Relaxed structures from a DFT study of P at the coincidence interface of Mo(110) with TiN(001)

They can include metastable forms and reference structures, such as a clean host or a free molecule. Learned potentials proposed many of the starting structures, and made any amorphous part.

A slab (Mo70N40PTi40), relaxed in r2SCAN with the first 32 atoms held:
151
Lattice="8.1857 0 0 1.819 10.29 0 0 0 33.25" pbc="T T F"
N 4.089 0.005 12.863
N 6.086 2.062 12.922
N 3.911 8.238 12.922
N 8.182 0.005 13.041
Ti 6.168 0.064 13.035
Ti 4.034 2.011 12.991
Ti 6.02 4.098 13.034
Ti 3.977 6.202 13.034
Ti 5.963 8.289 12.991
Ti 3.829 10.236 13.035
N 2.019 2.01 13.082
Ti 8.172 2.113 13.133
N 4.009 4.092 13.115
N 8.086 4.113 13.121
Ti 1.993 4.152 13.093
Ti 8.005 6.148 13.093
N 1.911 6.187 13.121
N 5.988 6.208 13.115
Ti 1.825 8.187 13.133
N 7.979 8.29 13.082
Mo 4.084 3.924 15.32
Mo 5.913 6.376 15.32
Mo 2.296 1.404 15.428
Mo 7.701 8.896 15.428
Mo 7.676 1.217 15.636
Mo 5.024 1.285 15.592
Mo 6.889 3.854 15.612
Mo 3.108 6.446 15.612
Mo 4.973 9.015 15.592
Mo 2.321 9.083 15.636
Mo 1.295 3.851 15.683
Mo 8.702 6.449 15.683
N 2.042 0.005 6.499
N 6.136 0.005 6.499
N 4.044 2.067 6.506
N 8.138 2.067 6.51
N 1.952 4.123 6.532
N 6.045 4.124 6.524
N 3.952 6.176 6.524
N 8.045 6.177 6.532
N 1.859 8.233 6.51
N 5.954 8.233 6.505
Ti 4.089 0.005 6.669
Ti 8.182 0.005 6.69
Ti 1.997 2.068 6.703
Ti 6.091 2.07 6.686
Ti 3.998 4.125 6.713
Ti 8.091 4.125 6.714
Ti 1.906 6.175 6.714
Ti 5.999 6.176 6.713
Ti 3.906 8.231 6.686
Ti 8 8.232 6.703
Ti 2.038 0.005 8.713
N 4.089 0.005 8.677
Ti 6.14 0.005 8.713
N 8.182 0.005 8.716
N 1.997 2.065 8.736
Ti 4.042 2.066 8.723
N 6.092 2.065 8.701
Ti 8.14 2.064 8.723
Ti 1.953 4.121 8.746
Ti 6.044 4.125 8.739
N 8.092 4.122 8.747
N 1.906 6.178 8.747
Ti 3.953 6.175 8.739
Ti 8.045 6.179 8.746
Ti 1.857 8.236 8.722
N 3.905 8.235 8.701
Ti 5.955 8.235 8.722
N 8.001 8.235 8.735
N 3.998 4.122 8.752
N 6 6.178 8.752
Ti 4.089 0.005 10.831
Ti 6.102 2.06 10.843
Ti 3.895 8.24 10.843
N 2.038 0.005 10.872
N 6.14 0.005 10.872
Ti 8.182 0.005 10.861
Ti 1.989 2.057 10.88
N 4.042 2.064 10.872
N 8.141 2.062 10.905
N 1.95 4.12 10.932
Ti 3.995 4.117 10.909
N 6.047 4.125 10.903
Ti 8.098 4.114 10.885
Ti 1.9 6.187 10.885
N 3.951 6.176 10.903
Ti 6.003 6.183 10.907
N 8.047 6.18 10.932
N 1.856 8.238 10.904
N 5.956 8.236 10.872
Ti 8.008 8.243 10.879
Mo 4.089 0.005 17.678
Mo 3.176 2.604 17.73
Mo 5.881 2.583 17.711
Mo 4.999 5.152 17.712
Mo 4.117 7.719 17.714
Mo 6.82 7.699 17.724
Mo 1.366 0.043 17.778
Mo 0.46 2.551 17.785
Mo 2.304 5.144 17.77
Mo 7.697 5.157 17.773
Mo 9.537 7.748 17.79
Mo 8.631 10.254 17.778
Mo 2.291 1.288 19.972
Mo 4.995 1.29 19.974
Mo 7.713 1.293 19.984
Mo 1.359 3.863 19.988
Mo 4.103 3.859 19.972
Mo 6.82 3.868 19.966
Mo 3.178 6.435 19.971
Mo 5.897 6.441 19.977
Mo 8.64 6.446 19.979
Mo 2.29 9.008 19.989
Mo 5 9.005 19.973
Mo 7.71 9.012 19.975
Mo 1.356 0.011 22.22
Mo 4.088 0.002 22.22
Mo 6.821 0.001 22.203
Mo 0.462 2.579 22.201
Mo 3.177 2.574 22.2
Mo 5.897 2.563 22.2
Mo 7.721 5.149 22.194
Mo 2.284 5.154 22.201
Mo 5 5.157 22.19
Mo 4.102 7.739 22.226
Mo 6.822 7.731 22.214
Mo 9.541 7.72 22.217
Mo 5.006 1.294 24.443
Mo 7.72 1.304 24.429
Mo 1.356 3.86 24.436
Mo 4.101 3.856 24.43
Mo 6.828 3.876 24.4
Mo 2.268 9.009 24.449
Mo 2.299 1.281 24.461
Mo 3.183 6.443 24.461
Mo 5.91 6.437 24.452
Mo 8.642 6.429 24.45
Mo 4.996 9.028 24.485
Mo 7.703 9.029 24.46
Mo 6.953 0.054 26.529
P 5.948 2.625 26.476
Mo 8.637 2.585 26.523
Mo 3.254 2.661 26.483
Mo 5.013 5.116 26.52
Mo 6.791 7.635 26.527
Mo 4.045 7.665 26.548
Mo 1.239 0.042 26.562
Mo 2.269 5.108 26.557
Mo 7.733 5.147 26.578
Mo 9.495 7.713 26.579

A slab (Mo70N40PTi40), relaxed in r2SCAN with the first 32 atoms held:
151
Lattice="8.1857 0 0 1.819 10.29 0 0 0 33.25" pbc="T T F"
N 4.089 0.005 12.863
N 6.086 2.062 12.922
N 3.911 8.238 12.922
N 8.182 0.005 13.041
Ti 6.168 0.064 13.035
Ti 4.034 2.011 12.991
Ti 6.02 4.098 13.034
Ti 3.977 6.202 13.034
Ti 5.963 8.289 12.991
Ti 3.829 10.236 13.035
N 2.019 2.01 13.082
Ti 8.172 2.113 13.133
N 4.009 4.092 13.115
N 8.086 4.113 13.121
Ti 1.993 4.152 13.093
Ti 8.005 6.148 13.093
N 1.911 6.187 13.121
N 5.988 6.208 13.115
Ti 1.825 8.187 13.133
N 7.979 8.29 13.082
Mo 4.084 3.924 15.32
Mo 5.913 6.376 15.32
Mo 2.296 1.404 15.428
Mo 7.701 8.896 15.428
Mo 7.676 1.217 15.636
Mo 5.024 1.285 15.592
Mo 6.889 3.854 15.612
Mo 3.108 6.446 15.612
Mo 4.973 9.015 15.592
Mo 2.321 9.083 15.636
Mo 1.295 3.851 15.683
Mo 8.702 6.449 15.683
N 2.042 0.005 6.499
N 6.136 0.005 6.499
N 4.043 2.067 6.505
N 8.138 2.067 6.509
N 1.952 4.123 6.532
N 6.045 4.124 6.524
N 3.952 6.176 6.524
N 8.045 6.177 6.532
N 1.859 8.233 6.509
N 5.954 8.233 6.505
Ti 4.089 0.005 6.669
Ti 8.182 0.005 6.69
Ti 1.997 2.068 6.703
Ti 6.091 2.07 6.685
Ti 3.998 4.125 6.713
Ti 8.091 4.125 6.714
Ti 1.906 6.175 6.714
Ti 5.999 6.176 6.713
Ti 3.906 8.231 6.685
Ti 8 8.232 6.703
Ti 2.038 0.005 8.713
N 4.089 0.005 8.676
Ti 6.14 0.005 8.713
N 8.182 0.005 8.716
N 1.997 2.065 8.735
Ti 4.042 2.066 8.722
N 6.092 2.065 8.701
Ti 8.14 2.064 8.721
Ti 1.952 4.121 8.746
Ti 6.044 4.125 8.739
N 8.092 4.122 8.747
N 1.906 6.178 8.747
Ti 3.953 6.175 8.739
Ti 8.045 6.179 8.747
Ti 1.857 8.236 8.722
N 3.906 8.235 8.701
Ti 5.955 8.234 8.722
N 8.001 8.235 8.735
N 3.998 4.122 8.751
N 6 6.178 8.751
Ti 4.089 0.005 10.83
Ti 6.102 2.06 10.843
Ti 3.895 8.24 10.843
N 2.038 0.005 10.872
N 6.14 0.005 10.872
Ti 8.182 0.005 10.861
Ti 1.989 2.057 10.879
N 4.042 2.064 10.872
N 8.141 2.062 10.904
N 1.95 4.12 10.932
Ti 3.994 4.117 10.907
N 6.046 4.125 10.903
Ti 8.098 4.114 10.885
Ti 1.899 6.186 10.885
N 3.951 6.176 10.903
Ti 6.003 6.183 10.907
N 8.047 6.18 10.932
N 1.856 8.238 10.904
N 5.956 8.236 10.872
Ti 8.008 8.243 10.879
Mo 4.09 0.006 17.675
Mo 3.176 2.602 17.727
Mo 5.879 2.582 17.713
Mo 4.999 5.151 17.712
Mo 4.119 7.719 17.713
Mo 6.822 7.699 17.727
Mo 1.368 0.046 17.776
Mo 0.459 2.553 17.791
Mo 2.303 5.144 17.77
Mo 7.695 5.157 17.77
Mo 9.538 7.748 17.791
Mo 8.63 10.255 17.777
Mo 2.294 1.285 19.973
Mo 5 1.298 19.972
Mo 7.712 1.292 19.985
Mo 1.357 3.859 19.981
Mo 4.098 3.865 19.978
Mo 6.818 3.868 19.977
Mo 3.181 6.435 19.977
Mo 5.901 6.438 19.978
Mo 8.642 6.444 19.982
Mo 2.287 9.011 19.985
Mo 4.999 9.005 19.971
Mo 7.705 9.018 19.974
Mo 1.355 0.007 22.208
Mo 4.09 0.007 22.219
Mo 6.825 0.007 22.208
Mo 0.47 2.576 22.213
Mo 3.182 2.593 22.204
Mo 5.9 2.575 22.198
Mo 7.726 5.141 22.207
Mo 2.274 5.163 22.208
Mo 5 5.152 22.202
Mo 4.099 7.729 22.197
Mo 6.817 7.711 22.204
Mo 9.529 7.728 22.213
Mo 2.275 1.278 24.432
Mo 4.999 1.319 24.445
Mo 4.109 3.865 24.446
Mo 6.835 3.869 24.402
Mo 3.166 6.435 24.403
Mo 5.893 6.441 24.444
Mo 5.001 8.987 24.445
Mo 7.725 9.027 24.433
Mo 7.691 1.307 24.457
Mo 1.353 3.859 24.461
Mo 8.647 6.445 24.461
Mo 2.309 8.997 24.457
P 4.092 0.007 26.437
Mo 1.393 0.075 26.479
Mo 3.149 2.494 26.519
Mo 0.473 2.586 26.526
Mo 9.525 7.717 26.527
Mo 6.852 7.806 26.519
Mo 8.609 10.229 26.48
Mo 2.315 5.115 26.585
Mo 7.686 5.184 26.585
Mo 5.422 4.022 26.772
Mo 4.583 6.268 26.771

A slab (Mo70N40PTi40), relaxed in r2SCAN with the first 32 atoms held:
151
Lattice="8.1857 0 0 1.819 10.29 0 0 0 33.25" pbc="T T F"
N 4.089 0.005 12.863
N 6.086 2.062 12.922
N 3.911 8.238 12.922
N 8.182 0.005 13.041
Ti 6.168 0.064 13.035
Ti 4.034 2.011 12.991
Ti 6.02 4.098 13.034
Ti 3.977 6.202 13.034
Ti 5.963 8.289 12.991
Ti 3.829 10.236 13.035
N 2.019 2.01 13.082
Ti 8.172 2.113 13.133
N 4.009 4.092 13.115
N 8.086 4.113 13.121
Ti 1.993 4.152 13.093
Ti 8.005 6.148 13.093
N 1.911 6.187 13.121
N 5.988 6.208 13.115
Ti 1.825 8.187 13.133
N 7.979 8.29 13.082
Mo 4.084 3.924 15.32
Mo 5.913 6.376 15.32
Mo 2.296 1.404 15.428
Mo 7.701 8.896 15.428
Mo 7.676 1.217 15.636
Mo 5.024 1.285 15.592
Mo 6.889 3.854 15.612
Mo 3.108 6.446 15.612
Mo 4.973 9.015 15.592
Mo 2.321 9.083 15.636
Mo 1.295 3.851 15.683
Mo 8.702 6.449 15.683
P 5.963 8.209 4.923
N 2.038 0.017 6.53
N 6.14 0.014 6.537
N 4.044 2.067 6.502
N 8.139 2.065 6.516
N 1.952 4.122 6.538
N 6.046 4.121 6.517
N 1.86 8.232 6.482
Ti 4.088 0.054 6.596
Ti 6.003 6.126 6.621
N 3.949 6.165 6.565
N 8.051 6.164 6.567
Ti 3.855 8.227 6.62
Ti 8.051 8.232 6.628
Ti 8.184 0.011 6.692
Ti 1.989 2.068 6.705
Ti 6.101 2.072 6.693
Ti 3.991 4.118 6.719
Ti 8.099 4.123 6.717
Ti 1.905 6.167 6.718
N 5.955 8.232 6.693
N 4.089 0.006 8.657
N 8.182 0.003 8.715
N 1.997 2.063 8.736
Ti 4.043 2.063 8.731
N 6.093 2.062 8.705
Ti 8.14 2.062 8.732
N 8.091 4.123 8.747
N 1.905 6.178 8.747
Ti 3.964 6.182 8.732
N 5.999 6.178 8.723
Ti 8.034 6.186 8.74
Ti 1.857 8.236 8.743
N 3.906 8.234 8.681
Ti 5.954 8.235 8.731
N 7.999 8.235 8.71
Ti 3.87 10.286 8.706
Ti 7.948 10.289 8.706
Ti 1.953 4.122 8.758
N 3.997 4.125 8.755
Ti 6.043 4.126 8.75
Ti 4.089 0.007 10.837
Ti 6.106 2.061 10.84
Ti 3.885 8.241 10.845
N 2.038 0.005 10.874
N 6.139 0.005 10.874
Ti 8.181 0.007 10.861
Ti 1.986 2.057 10.878
N 4.041 2.063 10.875
N 8.141 2.063 10.908
N 1.95 4.12 10.934
Ti 3.994 4.117 10.899
N 6.047 4.126 10.903
Ti 8.098 4.115 10.881
Ti 1.9 6.184 10.881
N 3.952 6.176 10.906
Ti 6.003 6.184 10.929
N 8.045 6.181 10.935
N 1.856 8.238 10.909
N 5.954 8.239 10.854
Ti 8.015 8.244 10.888
Mo 4.088 0.006 17.676
Mo 3.176 2.6 17.727
Mo 5.879 2.58 17.711
Mo 4.998 5.15 17.71
Mo 4.118 7.721 17.712
Mo 6.82 7.701 17.727
Mo 1.366 0.045 17.778
Mo 0.459 2.552 17.789
Mo 2.303 5.144 17.767
Mo 7.693 5.158 17.767
Mo 9.537 7.75 17.788
Mo 8.63 10.256 17.777
Mo 2.293 1.282 19.977
Mo 4.993 1.295 19.978
Mo 7.706 1.291 19.986
Mo 1.356 3.858 19.975
Mo 4.101 3.86 19.972
Mo 6.816 3.866 19.973
Mo 3.179 6.436 19.973
Mo 5.895 6.441 19.971
Mo 8.639 6.444 19.975
Mo 2.289 9.011 19.986
Mo 5.002 9.007 19.978
Mo 7.702 9.02 19.976
Mo 1.354 0.011 22.209
Mo 6.822 0.001 22.21
Mo 0.46 2.578 22.199
Mo 3.173 2.585 22.21
Mo 5.882 2.557 22.211
Mo 7.718 5.14 22.184
Mo 2.277 5.162 22.184
Mo 4.997 5.151 22.195
Mo 4.112 7.745 22.21
Mo 6.821 7.717 22.21
Mo 9.534 7.724 22.199
Mo 4.088 0.006 22.25
Mo 2.281 1.273 24.448
Mo 7.691 1.314 24.429
Mo 1.338 3.867 24.419
Mo 4.104 3.857 24.437
Mo 6.823 3.877 24.383
Mo 3.171 6.426 24.383
Mo 5.89 6.446 24.436
Mo 8.656 6.435 24.419
Mo 2.304 8.987 24.428
Mo 7.713 9.03 24.448
Mo 4.99 1.315 24.473
Mo 5.004 8.989 24.473
Mo 3.041 2.577 26.509
Mo 8.608 2.615 26.516
Mo 1.387 7.686 26.515
Mo 6.951 7.723 26.509
Mo 1.162 0.109 26.578
Mo 2.331 5.091 26.56
Mo 7.663 5.211 26.56
Mo 8.829 10.192 26.578
Mo 5.409 4.013 26.749
Mo 4.588 6.282 26.749
